Relaxed structures: Mg2NbRh4In

In Mg2NbRh4In, one In atom in 4 was replaced by Al, Ga or Ge. All runs used one cell of 32 atoms, in which the atoms and the lattice relaxed.

Mg2NbRh4In (P4/mmm), relaxed in SG4 (VASP):
{"group": "P4/mmm", "cell": {"a": 4.35, "c": 6.425}, "sites": [["In", "1c", 0.5, 0.5, 0], ["Mg", "1a", 0, 0, 0], ["Mg", "1d", 0.5, 0.5, 0.5], ["Nb", "1b", 0, 0, 0.5], ["Rh", "4i", 0, 0.5, 0.2596]]}

Mg2NbRh4In (P4/mmm), relaxed in HSE06 (our DFT code):
{"group": "P4/mmm", "cell": {"a": 4.366, "c": 6.396}, "sites": [["In", "1c", 0.5, 0.5, 0], ["Mg", "1a", 0, 0, 0], ["Mg", "1d", 0.5, 0.5, 0.5], ["Nb", "1b", 0, 0, 0.5], ["Rh", "4i", 0, 0.5, 0.2601]]}

Al substituting for In in Mg2NbRh4In (P4/mmm), 1 in 4, relaxed in r2SCAN (our DFT code):
{"group": "I4/mmm", "cell": {"a": 8.744, "c": 12.705}, "sites": [["Al", "2a", 0, 0, 0], ["In", "2b", 0, 0, 0.5], ["In", "4c", 0, 0.5, 0], ["Mg", "4d", 0, 0.5, 0.25], ["Mg", "4e", 0, 0, 0.2491], ["Mg", "8h", 0.2491, 0.2491, 0], ["Nb", "8f", 0.25, 0.25, 0.25], ["Rh", "16n", 0, 0.2445, 0.1258], ["Rh", "16n", 0, 0.25, 0.3705]]}

Al substituting for In in Mg2NbRh4In (P4/mmm), 1 in 4, relaxed in PBEsol (our DFT code):
{"group": "I4/mmm", "cell": {"a": 8.694, "c": 12.688}, "sites": [["Al", "2b", 0, 0, 0.5], ["In", "2a", 0, 0, 0], ["In", "4c", 0, 0.5, 0], ["Mg", "4d", 0, 0.5, 0.25], ["Mg", "4e", 0, 0, 0.2507], ["Mg", "8h", 0.2494, 0.2494, 0.5], ["Nb", "8f", 0.25, 0.25, 0.25], ["Rh", "16n", 0, 0.2447, 0.3741], ["Rh", "16n", 0, 0.25, 0.1296]]}

Al substituting for In in Mg2NbRh4In (P4/mmm), 1 in 4, relaxed in SG4 (VASP):
{"group": "I4/mmm", "cell": {"a": 8.697, "c": 12.682}, "sites": [["Al", "2b", 0, 0, 0.5], ["In", "2a", 0, 0, 0], ["In", "4c", 0, 0.5, 0], ["Mg", "4d", 0, 0.5, 0.25], ["Mg", "4e", 0, 0, 0.2506], ["Mg", "8h", 0.2494, 0.2494, 0.5], ["Nb", "8f", 0.25, 0.25, 0.25], ["Rh", "16n", 0, 0.2447, 0.374], ["Rh", "16n", 0, 0.25, 0.1296]]}

Al substituting for In in Mg2NbRh4In (P4/mmm), 1 in 4, relaxed in HSE06 (our DFT code):
{"group": "I4/mmm", "cell": {"a": 8.714, "c": 12.66}, "sites": [["Al", "2b", 0, 0, 0.5], ["In", "2a", 0, 0, 0], ["In", "4c", 0, 0.5, 0], ["Mg", "4d", 0, 0.5, 0.25], ["Mg", "4e", 0, 0, 0.2507], ["Mg", "8h", 0.2491, 0.2491, 0.5], ["Nb", "8f", 0.25, 0.25, 0.25], ["Rh", "16n", 0, 0.2445, 0.3738], ["Rh", "16n", 0, 0.2501, 0.1299]]}

Ga substituting for In in Mg2NbRh4In (P4/mmm), 1 in 4, relaxed in r2SCAN (our DFT code):
{"group": "I4/mmm", "cell": {"a": 8.737, "c": 12.733}, "sites": [["Ga", "2a", 0, 0, 0], ["In", "2b", 0, 0, 0.5], ["In", "4c", 0, 0.5, 0], ["Mg", "4d", 0, 0.5, 0.25], ["Mg", "4e", 0, 0, 0.2499], ["Mg", "8h", 0.2491, 0.2491, 0], ["Nb", "8f", 0.25, 0.25, 0.25], ["Rh", "16n", 0, 0.2444, 0.1263], ["Rh", "16n", 0, 0.2501, 0.3706]]}

Ga substituting for In in Mg2NbRh4In (P4/mmm), 1 in 4, relaxed in PBEsol (our DFT code):
{"group": "I4/mmm", "cell": {"a": 8.684, "c": 12.721}, "sites": [["Ga", "2b", 0, 0, 0.5], ["In", "2a", 0, 0, 0], ["In", "4c", 0, 0.5, 0], ["Mg", "4d", 0, 0.5, 0.25], ["Mg", "4e", 0, 0, 0.25], ["Mg", "8h", 0.2494, 0.2494, 0.5], ["Nb", "8f", 0.25, 0.25, 0.25], ["Rh", "16n", 0, 0.2445, 0.3736], ["Rh", "16n", 0, 0.2501, 0.1295]]}

Ga substituting for In in Mg2NbRh4In (P4/mmm), 1 in 4, relaxed in SG4 (VASP):
{"group": "I4/mmm", "cell": {"a": 8.689, "c": 12.713}, "sites": [["Ga", "2b", 0, 0, 0.5], ["In", "2a", 0, 0, 0], ["In", "4c", 0, 0.5, 0], ["Mg", "4d", 0, 0.5, 0.25], ["Mg", "4e", 0, 0, 0.25], ["Mg", "8h", 0.2494, 0.2494, 0.5], ["Nb", "8f", 0.25, 0.25, 0.25], ["Rh", "16n", 0, 0.2445, 0.3736], ["Rh", "16n", 0, 0.25, 0.1295]]}

Ga substituting for In in Mg2NbRh4In (P4/mmm), 1 in 4, relaxed in HSE06 (our DFT code):
{"group": "I4/mmm", "cell": {"a": 8.709, "c": 12.69}, "sites": [["Ga", "2b", 0, 0, 0.5], ["In", "2a", 0, 0, 0], ["In", "4c", 0, 0.5, 0], ["Mg", "4d", 0, 0.5, 0.25], ["Mg", "4e", 0, 0, 0.2502], ["Mg", "8h", 0.2491, 0.2491, 0.5], ["Nb", "8f", 0.25, 0.25, 0.25], ["Rh", "16n", 0, 0.2447, 0.3731], ["Rh", "16n", 0, 0.2501, 0.1298]]}

Ge substituting for In in Mg2NbRh4In (P4/mmm), 1 in 4, relaxed in r2SCAN (our DFT code):
{"group": "I4/mmm", "cell": {"a": 8.747, "c": 12.707}, "sites": [["Ge", "2b", 0, 0, 0.5], ["In", "2a", 0, 0, 0], ["In", "4c", 0, 0.5, 0], ["Mg", "4d", 0, 0.5, 0.25], ["Mg", "4e", 0, 0, 0.2485], ["Mg", "8h", 0.249, 0.249, 0], ["Nb", "8f", 0.25, 0.25, 0.25], ["Rh", "16n", 0, 0.2417, 0.375], ["Rh", "16n", 0, 0.2505, 0.1297]]}

Ge substituting for In in Mg2NbRh4In (P4/mmm), 1 in 4, relaxed in PBEsol (our DFT code):
{"group": "I4/mmm", "cell": {"a": 8.696, "c": 12.689}, "sites": [["Ge", "2a", 0, 0, 0], ["In", "2b", 0, 0, 0.5], ["In", "4c", 0, 0.5, 0], ["Mg", "4d", 0, 0.5, 0.25], ["Mg", "4e", 0, 0, 0.2515], ["Mg", "8h", 0.2488, 0.2488, 0.5], ["Nb", "8f", 0.25, 0.25, 0.25], ["Rh", "16n", 0, 0.2418, 0.125], ["Rh", "16n", 0, 0.2504, 0.3701]]}

Ge substituting for In in Mg2NbRh4In (P4/mmm), 1 in 4, relaxed in SG4 (VASP):
{"group": "I4/mmm", "cell": {"a": 8.7, "c": 12.677}, "sites": [["Ge", "2a", 0, 0, 0], ["In", "2b", 0, 0, 0.5], ["In", "4c", 0, 0.5, 0], ["Mg", "4d", 0, 0.5, 0.25], ["Mg", "4e", 0, 0, 0.2514], ["Mg", "8h", 0.2488, 0.2488, 0.5], ["Nb", "8f", 0.25, 0.25, 0.25], ["Rh", "16n", 0, 0.2419, 0.125], ["Rh", "16n", 0, 0.2504, 0.3702]]}

Ge substituting for In in Mg2NbRh4In (P4/mmm), 1 in 4, relaxed in HSE06 (our DFT code):
{"group": "I4/mmm", "cell": {"a": 8.715, "c": 12.665}, "sites": [["Ge", "2b", 0, 0, 0.5], ["In", "2a", 0, 0, 0], ["In", "4c", 0, 0.5, 0], ["Mg", "4d", 0, 0.5, 0.25], ["Mg", "4e", 0, 0, 0.2486], ["Mg", "8h", 0.2491, 0.2491, 0], ["Nb", "8f", 0.25, 0.25, 0.25], ["Rh", "16n", 0, 0.2417, 0.3746], ["Rh", "16n", 0, 0.2504, 0.1301]]}
